Relaxed structures from a DFT study of these cases:
- the F-H pair (F on Cu's site and interstitial H) in Cu (Fm-3m); 108-site supercell
- F on Cu's site in Cu (Fm-3m); 108-site supercell
- interstitial H in Cu (Fm-3m); 108-site supercell

They can include metastable forms, forms that only their symmetry keeps from distorting, and reference structures, such as a clean host or a free molecule. Many lattices were held, and may come from another functional. Learned potentials proposed many of the starting structures, and made any amorphous part.

A supercell with F in place of Cu and interstitial H (107 Cu, 1 F and 1 H atoms), relaxed in r2SCAN:
109
Lattice="0 0 10.7158 10.7158 0 0 0 10.7158 0" pbc="T T T"
Cu 0.006 0 0.005
Cu 3.566 0 0.005
Cu 1.786 1.791 0.004
Cu 5.321 1.823 0.002
Cu 8.967 1.823 0.002
Cu 0.016 3.588 0.003
Cu 3.556 3.588 0.003
Cu 7.144 3.578 0.005
Cu 1.786 5.358 0.005
Cu 5.353 5.358 0.004
Cu 8.935 5.358 0.004
Cu 0.016 7.128 0.003
Cu 3.556 7.128 0.003
Cu 7.144 7.138 0.005
Cu 1.786 8.925 0.004
Cu 5.321 8.893 0.002
Cu 8.967 8.893 0.002
Cu 1.786 0 1.794
Cu 5.328 0 1.792
H 7.144 0 1.809
Cu 8.96 0 1.792
Cu 0 1.786 1.792
Cu 3.572 1.786 1.792
Cu 7.144 1.816 1.792
Cu 1.786 3.573 1.793
Cu 5.358 3.572 1.792
Cu 8.93 3.572 1.792
Cu 0.001 5.358 1.793
Cu 3.571 5.358 1.793
Cu 7.144 5.358 1.794
Cu 1.786 7.143 1.793
Cu 5.358 7.144 1.792
Cu 8.93 7.144 1.792
Cu 0 8.93 1.792
Cu 3.572 8.93 1.792
Cu 7.144 8.9 1.792
Cu 0.01 0 3.585
Cu 3.562 0 3.585
Cu 7.144 0 3.589
Cu 1.786 1.79 3.574
Cu 5.342 1.802 3.587
Cu 8.946 1.802 3.587
Cu 0.006 3.578 3.574
Cu 3.565 3.578 3.574
Cu 7.144 3.582 3.585
Cu 1.786 5.358 3.576
Cu 5.354 5.358 3.574
Cu 8.934 5.358 3.574
Cu 0.006 7.137 3.574
Cu 3.565 7.137 3.574
Cu 7.144 7.134 3.585
Cu 1.786 8.926 3.574
Cu 5.342 8.914 3.587
Cu 8.946 8.914 3.587
Cu 5.35 0 5.349
Cu 8.938 0 5.349
Cu 7.144 1.794 5.349
Cu 7.144 8.922 5.349
Cu 1.786 0 5.361
Cu 0.008 1.793 5.359
Cu 3.564 1.793 5.359
Cu 1.786 3.578 5.358
Cu 5.35 3.58 5.359
Cu 8.937 3.58 5.359
Cu 0.006 5.358 5.358
Cu 3.566 5.358 5.358
Cu 7.144 5.358 5.361
Cu 1.786 7.138 5.358
Cu 5.35 7.136 5.359
Cu 8.937 7.136 5.359
Cu 0.008 8.922 5.359
Cu 3.564 8.922 5.359
Cu 0.01 0 7.13
Cu 3.562 0 7.13
Cu 7.144 0 7.105
Cu 1.786 1.791 7.143
Cu 5.355 1.789 7.136
Cu 8.932 1.789 7.136
Cu 0.004 3.576 7.141
Cu 3.568 3.576 7.141
Cu 7.144 3.582 7.13
Cu 1.786 5.358 7.142
Cu 5.353 5.358 7.143
Cu 8.935 5.358 7.143
Cu 0.004 7.14 7.141
Cu 3.568 7.14 7.141
Cu 7.144 7.134 7.13
Cu 1.786 8.924 7.143
Cu 5.355 8.927 7.136
Cu 8.932 8.927 7.136
Cu 1.786 0 8.924
Cu 5.294 0 8.892
Cu 8.994 0 8.892
Cu 0.008 1.795 8.93
Cu 3.564 1.795 8.93
Cu 7.144 1.85 8.892
Cu 1.786 3.576 8.929
Cu 5.349 3.58 8.93
Cu 8.939 3.58 8.93
Cu 0.004 5.358 8.929
Cu 3.568 5.358 8.929
Cu 7.144 5.358 8.924
Cu 1.786 7.14 8.929
Cu 5.349 7.136 8.93
Cu 8.939 7.136 8.93
Cu 0.008 8.921 8.93
Cu 3.564 8.921 8.93
Cu 7.144 8.866 8.892
F 7.144 0 10.123

A supercell with F in place of Cu and interstitial H (107 Cu, 1 F and 1 H atoms), relaxed in r2SCAN:
109
Lattice="0 0 10.7158 10.7158 0 0 0 10.7158 0" pbc="T T T"
Cu 3.539 0.013 0.013
Cu 10.706 0.001 0.001
Cu 1.775 1.795 0.002
Cu 5.33 1.83 0.009
Cu 8.939 1.791 -0.001
Cu 0.007 3.581 0
Cu 3.561 3.581 0.003
Cu 7.151 3.57 0.002
Cu 1.785 5.352 0.005
Cu 5.358 5.355 0.009
Cu 8.941 5.354 0.005
Cu 0.014 7.131 0.004
Cu 3.55 7.122 0.016
Cu 7.162 7.131 0.015
Cu 1.78 8.926 0.007
Cu 8.949 8.918 0.007
Cu 5.324 8.879 0.061
Cu 1.775 0.003 1.795
Cu 5.332 0.005 1.83
Cu 8.936 -0.001 1.79
Cu 3.564 1.789 1.79
Cu 7.151 1.805 1.807
Cu 10.708 1.784 1.784
Cu 1.78 3.571 1.79
Cu 5.359 3.574 1.794
Cu 8.931 3.567 1.783
Cu -0.001 5.354 1.791
Cu 3.566 5.352 1.796
Cu 7.15 5.352 1.794
Cu 1.779 7.138 1.796
Cu 5.358 7.13 1.801
Cu 8.938 7.141 1.79
Cu 3.558 8.93 1.796
Cu 7.158 8.903 1.817
Cu 10.714 8.93 1.789
Cu 0.007 0 3.58
Cu 3.558 0.003 3.583
Cu 7.15 0.001 3.568
Cu 1.779 1.79 3.571
Cu 5.358 1.793 3.575
Cu 8.932 1.783 3.567
Cu 3.566 3.572 3.574
Cu 7.147 3.581 3.582
Cu 10.714 3.571 3.57
Cu 1.783 5.354 3.577
Cu 5.356 5.354 3.577
Cu 8.937 5.354 3.572
Cu 0.001 7.14 3.574
Cu 3.566 7.139 3.578
Cu 7.15 7.129 3.586
Cu 1.781 8.926 3.576
Cu 5.358 8.925 3.575
Cu 8.936 8.931 3.572
Cu 1.783 0.004 5.352
Cu 5.357 0.007 5.355
Cu 8.94 0.003 5.351
Cu 3.565 1.796 5.352
Cu 7.15 1.794 5.351
Cu 10.715 1.791 5.353
Cu 1.782 3.576 5.356
Cu 5.356 3.577 5.355
Cu 8.937 3.572 5.354
Cu 0.005 5.356 5.356
Cu 3.566 5.355 5.357
Cu 7.15 5.353 5.354
Cu 1.783 7.137 5.356
Cu 5.357 7.138 5.358
Cu 8.941 7.14 5.353
Cu 0.002 8.927 5.356
Cu 3.566 8.927 5.357
Cu 7.153 8.928 5.354
Cu 0.013 0.003 7.129
Cu 3.548 0.014 7.121
Cu 7.163 0.013 7.126
Cu 1.778 1.796 7.138
Cu 5.358 1.801 7.128
Cu 8.939 1.789 7.139
Cu 0.001 3.575 7.14
Cu 3.567 3.577 7.141
Cu 7.151 3.586 7.13
Cu 1.784 5.356 7.139
Cu 5.358 5.358 7.14
Cu 8.941 5.355 7.14
Cu 0.004 7.141 7.141
Cu 3.564 7.136 7.137
Cu 7.16 7.121 7.12
Cu 1.785 8.927 7.139
Cu 5.365 8.931 7.107
Cu 8.94 8.931 7.134
Cu 1.78 0.006 8.925
Cu 8.953 0.005 8.914
Cu 5.316 0.058 8.871
Cu 3.557 1.797 8.928
Cu 7.162 1.818 8.899
Cu 10.715 1.79 8.929
Cu 1.782 3.577 8.927
Cu 5.361 3.575 8.927
Cu 8.937 3.574 8.932
Cu 0.003 5.358 8.928
Cu 3.568 5.358 8.929
Cu 7.154 5.357 8.929
Cu 1.786 7.138 8.928
Cu 5.366 7.108 8.933
Cu 8.941 7.136 8.932
Cu 0 8.928 8.929
Cu 3.536 8.935 8.936
Cu 7.207 8.899 8.9
H 5.393 8.953 8.959
F 6.748 10.689 10.615

A supercell with F in place of Cu and interstitial H (107 Cu, 1 F and 1 H atoms), relaxed in r2SCAN:
109
Lattice="0 0 10.7158 10.7158 0 0 0 10.7158 0" pbc="T T T"
Cu 0.002 0.004 0.002
Cu 1.789 1.789 0.001
Cu 5.32 1.818 0.017
Cu 8.965 1.807 0.004
Cu 3.564 3.576 -0.001
Cu 1.791 5.355 0.001
Cu 1.782 8.927 0.002
Cu 3.558 10.713 0.006
Cu 8.944 0.004 1.79
Cu 0.006 1.784 1.79
Cu 3.566 1.78 1.794
Cu 7.151 1.797 1.809
Cu 1.787 3.572 1.79
Cu 5.357 3.569 1.792
Cu 8.936 3.567 1.785
Cu 7.146 5.317 1.788
Cu 0.001 5.352 1.789
Cu 3.568 5.354 1.791
Cu 1.78 7.142 1.792
Cu 5.322 7.145 1.793
H 7.141 7.127 1.79
Cu 8.966 7.148 1.786
Cu 3.565 8.934 1.792
Cu 10.712 8.938 1.786
Cu 7.146 8.972 1.788
Cu 1.782 10.714 1.795
Cu 5.334 10.711 1.819
Cu 0.015 0.004 3.586
Cu 3.552 0 3.589
Cu 7.149 0.001 3.566
Cu 1.785 1.79 3.577
Cu 5.354 1.787 3.575
Cu 8.939 1.785 3.573
Cu 0.006 3.57 3.575
Cu 3.565 3.571 3.575
Cu 7.147 3.576 3.585
Cu 5.345 5.346 3.583
Cu 8.944 5.345 3.582
Cu 1.782 5.357 3.578
Cu 3.564 7.141 3.58
Cu 7.147 7.129 3.619
Cu 10.714 7.141 3.58
Cu 1.778 8.925 3.577
Cu 5.349 8.934 3.583
Cu 8.94 8.941 3.578
Cu 1.787 0.002 5.366
Cu 5.354 0.002 5.356
Cu 8.94 0.006 5.357
Cu 0.005 1.792 5.36
Cu 3.569 1.79 5.357
Cu 7.148 1.787 5.354
Cu 1.787 3.576 5.361
Cu 5.353 3.568 5.358
Cu 8.937 3.568 5.362
Cu 7.144 5.345 5.363
Cu 0.004 5.355 5.364
Cu 3.564 5.356 5.361
Cu 1.78 7.14 5.362
Cu 5.35 7.14 5.357
Cu 8.937 7.141 5.361
Cu 0 8.93 5.363
Cu 3.564 8.927 5.359
Cu 7.148 8.931 5.351
Cu 0.014 0.004 7.135
Cu 3.564 0 7.133
Cu 1.789 1.792 7.143
Cu 5.357 1.786 7.137
Cu 8.939 1.785 7.141
Cu 0.005 3.576 7.145
Cu 3.571 3.574 7.141
Cu 7.144 3.576 7.135
Cu 1.786 5.359 7.142
Cu 5.353 5.357 7.141
Cu 8.933 5.356 7.145
Cu 3.567 7.144 7.14
Cu 7.144 7.133 7.13
Cu 10.715 7.144 7.145
Cu 1.783 8.927 7.143
Cu 5.36 8.925 7.134
Cu 8.93 8.935 7.143
Cu 7.149 10.715 7.125
Cu 1.788 0.001 8.925
Cu 8.966 0 8.909
Cu 0.009 1.791 8.928
Cu 3.57 1.788 8.928
Cu 7.161 1.83 8.885
Cu 1.79 3.576 8.927
Cu 5.352 3.571 8.926
Cu 8.94 3.573 8.93
Cu 0.006 5.359 8.926
Cu 3.568 5.36 8.924
Cu 7.142 5.354 8.924
Cu 1.783 7.144 8.928
Cu 5.351 7.145 8.926
Cu 8.936 7.145 8.931
Cu 0.004 8.93 8.929
Cu 3.563 8.925 8.927
Cu 7.149 8.902 8.905
Cu 5.308 10.7 8.881
F 6.909 0.215 10.398
Cu 0.019 3.581 10.714
Cu 7.147 3.576 10.713
Cu 5.344 5.349 10.708
Cu 8.944 5.348 10.706
Cu 0.011 7.133 10.712
Cu 3.557 7.134 10.714
Cu 7.145 7.149 10.68
Cu 5.324 8.91 10.714
Cu 8.95 8.933 10.704

A supercell with F in place of Cu and interstitial H (107 Cu, 1 F and 1 H atoms), relaxed in r2SCAN:
109
Lattice="0 0 10.7158 10.7158 0 0 0 10.7158 0" pbc="T T T"
Cu 1.786 1.793 0.001
Cu 8.972 1.816 0.002
Cu 5.282 1.862 0.045
Cu 0.016 3.589 0.003
Cu 3.555 3.589 0.002
Cu 7.151 3.594 0.007
Cu 1.787 5.357 0.002
Cu 5.351 5.358 0.001
Cu 8.94 5.365 0.002
Cu 0.011 7.133 0.005
Cu 3.555 7.128 0.003
Cu 1.779 8.92 0.002
Cu 5.328 8.888 0.002
Cu 3.55 10.709 0.007
H 7.945 9.915 0.801
Cu 8.954 0.021 1.81
Cu 0.005 1.786 1.793
Cu 3.556 1.786 1.803
Cu 7.146 1.816 1.828
Cu 1.783 3.574 1.794
Cu 5.358 3.588 1.803
Cu 8.932 3.572 1.788
Cu 0.006 5.355 1.793
Cu 3.57 5.36 1.794
Cu 7.146 5.365 1.796
Cu 1.789 7.138 1.793
Cu 5.358 7.139 1.793
Cu 8.94 7.127 1.796
Cu 0.016 8.919 1.796
Cu 3.572 8.927 1.788
Cu 7.123 8.906 1.81
Cu 1.779 10.714 1.796
Cu 5.328 10.714 1.828
Cu 7.143 0.001 3.585
Cu 1.783 1.791 3.578
Cu 5.352 1.792 3.578
Cu 8.937 1.786 3.577
Cu 0.003 3.577 3.575
Cu 3.566 3.578 3.577
Cu 7.146 3.589 3.588
Cu 1.785 5.359 3.578
Cu 5.353 5.361 3.578
Cu 8.937 5.355 3.578
Cu 0.003 7.141 3.575
Cu 3.567 7.141 3.575
Cu 7.149 7.133 3.583
Cu 1.789 8.923 3.578
Cu 5.358 8.922 3.577
Cu 8.94 8.919 3.588
Cu 0.011 10.71 3.583
Cu 3.555 10.713 3.588
Cu 5.351 -0.001 5.358
Cu 0.006 1.791 5.355
Cu 3.567 1.791 5.355
Cu 7.145 1.793 5.358
Cu 1.786 3.577 5.358
Cu 5.352 3.577 5.355
Cu 8.938 3.574 5.355
Cu 0.006 5.359 5.357
Cu 3.567 5.358 5.358
Cu 7.146 5.357 5.359
Cu 1.785 7.138 5.357
Cu 5.353 7.138 5.355
Cu 8.937 7.138 5.361
Cu 0.006 8.923 5.361
Cu 3.57 8.922 5.355
Cu 7.146 8.92 5.351
Cu 1.787 10.714 5.359
Cu 8.94 10.714 5.351
Cu 1.783 1.791 7.139
Cu 5.354 1.79 7.136
Cu 8.947 1.786 7.128
Cu 0.005 3.578 7.138
Cu 3.569 3.574 7.141
Cu 7.146 3.589 7.126
Cu 1.786 5.358 7.139
Cu 5.352 5.361 7.139
Cu 8.938 5.36 7.142
Cu 0.003 7.141 7.139
Cu 3.566 7.139 7.138
Cu 7.146 7.128 7.127
Cu 1.783 8.922 7.142
Cu 5.358 8.912 7.128
Cu 8.932 8.927 7.144
Cu 0.016 10.713 7.127
Cu 3.555 10.713 7.126
Cu 7.151 10.709 7.122
Cu 1.786 -0.001 8.922
Cu 0.006 1.792 8.924
Cu 3.564 1.79 8.926
Cu 7.189 1.862 8.854
Cu 1.783 3.577 8.924
Cu 5.354 3.58 8.926
Cu 8.947 3.588 8.93
Cu 0.006 5.361 8.925
Cu 3.567 5.361 8.924
Cu 7.145 5.358 8.922
Cu 1.783 7.138 8.925
Cu 5.352 7.138 8.924
Cu 8.937 7.139 8.93
Cu 0.005 8.922 8.93
Cu 3.556 8.912 8.93
Cu 7.146 8.888 8.9
Cu 5.282 10.671 8.854
Cu 8.972 10.714 8.9
F 6.739 0.405 10.311
Cu 0.013 0.001 10.714
Cu 7.143 7.131 10.714
Cu 8.954 8.906 10.695
